Relaxed structures: I4/mcm W2B(101) on R3m GeTe(11-20)

4 cells of W2B(101) on 3 of GeTe(11-20), with [10-1] along [1-100]; the film is strained by −0.9% and −3.0% in the plane and +1.6% along its normal. The learned potential PET-MAD placed the film on the substrate, for up to three pairs of terminations. DFT then relaxed up to 6 Å on each side of the interface, with the rest of the substrate held and the rest of the film rigid, and the same atoms of each slab alone.

The interface (28 B, 33 Ge, 33 Te and 56 W atoms), relaxed in r2SCAN+rVV10:
150
Lattice="-4.0385 6.0019 0 -8.92 -6.0019 0 0 0 48" pbc="T T F"
Te -9.135 -3.241 6.785
Te -8.854 2.761 6.785
Te -4.534 2.761 6.785
Ge -8.939 0.068 7.055
Ge -4.619 0.068 7.055
Ge -0.3 0.068 7.055
Ge -6.84 -3.065 8.666
Ge -6.559 2.937 8.666
Ge -2.24 2.937 8.666
Te -11.156 -0.219 8.859
Te -6.836 -0.219 8.859
Te -2.517 -0.219 8.859
Te -9.098 -3.207 11.052
Te -4.778 -3.207 11.052
Ge -8.726 0.078 11.131
Ge -4.406 0.078 11.131
Ge -0.087 0.078 11.131
Te -4.497 2.795 11.052
Ge -6.639 -3.014 13.115
Te -11.106 -0.207 13.115
Te -6.787 -0.207 13.115
Te -2.467 -0.207 13.115
Ge -6.358 2.988 13.115
Ge -2.038 2.988 13.115
Te -9.087 -3.208 15.204
Te -4.768 -3.208 15.204
Ge -8.658 -0.013 15.204
Ge -4.338 -0.013 15.204
Ge -0.019 -0.013 15.204
Te -4.487 2.794 15.204
Ge -6.639 -3.014 17.292
Te -11.106 -0.207 17.292
Te -6.787 -0.207 17.292
Te -2.467 -0.207 17.292
Ge -6.358 2.988 17.292
Ge -2.038 2.988 17.292
Te -9.087 -3.208 19.38
Te -4.768 -3.208 19.38
Ge -8.658 -0.013 19.38
Ge -4.338 -0.013 19.38
Ge -0.019 -0.013 19.38
Te -4.487 2.794 19.38
Ge -6.639 -3.014 21.469
Te -11.106 -0.207 21.469
Te -6.787 -0.207 21.469
Te -2.467 -0.207 21.469
Ge -6.358 2.988 21.469
Ge -2.038 2.988 21.469
Te -8.812 2.764 23.548
Te -9.114 -3.249 23.627
Ge -4.294 -0.059 23.612
Te -4.385 2.773 23.605
Ge -8.85 -0.088 23.657
Ge -4.11 5.918 23.726
Ge -6.556 3.064 25.332
Ge -6.745 -3.038 25.62
Te -2.456 -0.254 25.639
Ge -2.162 3.006 25.551
Te -11.077 -0.285 25.681
Te -6.874 -0.265 25.655
Te -4.692 -3.137 27.645
Te -5.243 2.58 27.947
Te -8.497 -3.683 27.982
Ge -7.899 0.349 28.077
Ge -12.054 -1.295 28.807
Ge -3.443 -0.03 28.785
W -5.823 0.342 29.771
W -10.18 1.85 29.804
W -5.548 4.717 29.804
W -10.22 -2.721 29.866
B -1.949 0.997 30.181
W -8.609 -5.118 30.342
W -4.205 -2.127 30.311
B -6.458 -1.895 30.294
B -10.667 -0.444 30.264
W -3.863 2.365 30.307
W -8.417 -0.585 30.353
B -6.225 2.576 30.362
W -7.778 1.588 31.636
W -7.957 -2.903 31.669
W -3.507 0.065 31.668
W -3.294 4.575 31.701
B -5.676 -3.051 31.822
B -1.201 -0.065 31.824
B -5.452 1.453 31.788
B -9.916 -1.554 31.859
W -6.065 -0.787 32.243
W -10.322 0.698 32.242
W -1.606 2.182 32.228
W -5.847 3.699 32.267
W -8.607 -5.203 33.463
W -4.154 -2.206 33.46
W -8.396 -0.699 33.474
W -3.942 2.286 33.457
B -9.026 -2.94 33.816
B -4.552 0.055 33.84
B -8.812 1.562 33.824
B -4.34 4.555 33.849
W -6.722 -3.13 34.038
W -2.254 -0.13 34.039
W -6.514 1.371 34.03
W -10.964 -1.626 34.051
W -6.028 -0.926 35.319
W -10.278 0.575 35.319
W -1.568 2.075 35.319
W -5.818 3.575 35.319
B -8.184 -4.154 35.61
B -3.724 -1.152 35.61
B -7.973 0.348 35.61
B -3.513 3.349 35.61
W -8.629 -1.869 35.897
W -4.169 1.132 35.897
W -8.418 2.633 35.897
W -3.958 5.634 35.897
W -6.683 -3.207 37.146
W -10.932 -1.706 37.146
W -2.223 -0.206 37.146
W -6.472 1.295 37.146
B -7.119 -0.919 37.464
B -11.368 0.582 37.464
B -2.659 2.082 37.464
B -6.908 3.583 37.464
W -9.272 -4.13 37.718
W -4.812 -1.13 37.718
W -9.061 0.371 37.718
W -4.601 3.372 37.718
W -8.58 -1.947 38.972
W -4.12 1.054 38.972
W -8.369 2.554 38.972
W -3.909 5.555 38.972
B -6.27 -2.146 39.184
B -10.519 -0.645 39.184
B -1.81 0.855 39.184
B -6.059 2.356 39.184
W -6.955 -4.371 39.641
W -2.495 -1.37 39.641
W -6.745 0.131 39.641
W -2.285 3.132 39.641
W -9.288 -4.252 40.823
W -4.828 -1.251 40.823
W -9.077 0.25 40.823
W -4.617 3.251 40.823
B -5.429 -3.463 41.157
W -7.444 -2.238 41.229
B -9.678 -1.962 41.157
W -11.693 -0.738 41.229
B -0.969 -0.462 41.157
W -2.984 0.763 41.229
B -5.218 1.039 41.157
W -7.233 2.263 41.229

The strained slab of I4/mcm W2B(101) alone (28 B and 56 W atoms), relaxed in r2SCAN+rVV10:
84
Lattice="-4.0385 6.0019 0 -8.92 -6.0019 0 0 0 25.6" pbc="T T F"
W -10.29 -2.786 7.187
B -6.519 -1.934 7.243
B -10.768 -0.433 7.243
W -5.83 0.215 7.187
B -2.058 1.067 7.243
W -10.08 1.715 7.187
B -6.308 2.568 7.243
W -5.62 4.716 7.187
W -8.714 -5.249 7.621
W -4.255 -2.248 7.621
W -8.504 -0.748 7.621
W -4.044 2.253 7.621
W -7.899 -3.033 8.771
W -3.439 -0.032 8.771
W -7.688 1.469 8.771
W -3.228 4.47 8.771
B -5.591 -3.246 9.214
B -9.84 -1.746 9.214
B -1.131 -0.245 9.214
B -5.38 1.255 9.214
W -6.075 -0.954 9.421
W -10.325 0.546 9.421
W -1.615 2.047 9.421
W -5.865 3.547 9.421
W -8.578 -5.257 10.68
W -4.118 -2.256 10.68
W -8.367 -0.755 10.68
W -3.907 2.246 10.68
B -9.046 -2.967 10.922
B -4.586 0.034 10.922
B -8.835 1.535 10.922
B -4.375 4.536 10.922
W -6.746 -3.212 11.25
W -10.996 -1.711 11.25
W -2.286 -0.211 11.25
W -6.536 1.29 11.25
W -6.013 -1.009 12.511
W -10.263 0.491 12.511
W -1.553 1.992 12.511
W -5.803 3.492 12.511
B -8.169 -4.237 12.801
B -3.709 -1.236 12.801
B -7.958 0.264 12.801
B -3.498 3.265 12.801
W -8.614 -1.952 13.089
W -4.154 1.049 13.089
W -8.403 2.549 13.089
W -3.943 5.55 13.089
W -6.668 -3.29 14.337
W -10.917 -1.79 14.337
W -2.208 -0.289 14.337
W -6.457 1.211 14.337
B -7.104 -1.002 14.656
B -11.353 0.498 14.656
B -2.644 1.999 14.656
B -6.893 3.499 14.656
W -9.257 -4.214 14.91
W -4.797 -1.213 14.91
W -9.046 0.287 14.91
W -4.586 3.288 14.91
W -8.565 -2.031 16.163
W -4.105 0.97 16.163
W -8.354 2.471 16.163
W -3.894 5.472 16.163
B -6.255 -2.229 16.376
B -10.504 -0.729 16.376
B -1.795 0.772 16.376
B -6.044 2.272 16.376
W -6.94 -4.454 16.832
W -2.48 -1.453 16.832
W -6.729 0.047 16.832
W -2.27 3.048 16.832
W -9.273 -4.335 18.014
W -4.813 -1.334 18.014
W -9.062 0.166 18.014
W -4.602 3.167 18.014
B -5.414 -3.546 18.348
B -9.663 -2.046 18.348
B -0.954 -0.545 18.348
B -5.203 0.955 18.348
W -7.429 -2.321 18.421
W -11.678 -0.821 18.421
W -2.969 0.679 18.421
W -7.218 2.18 18.421
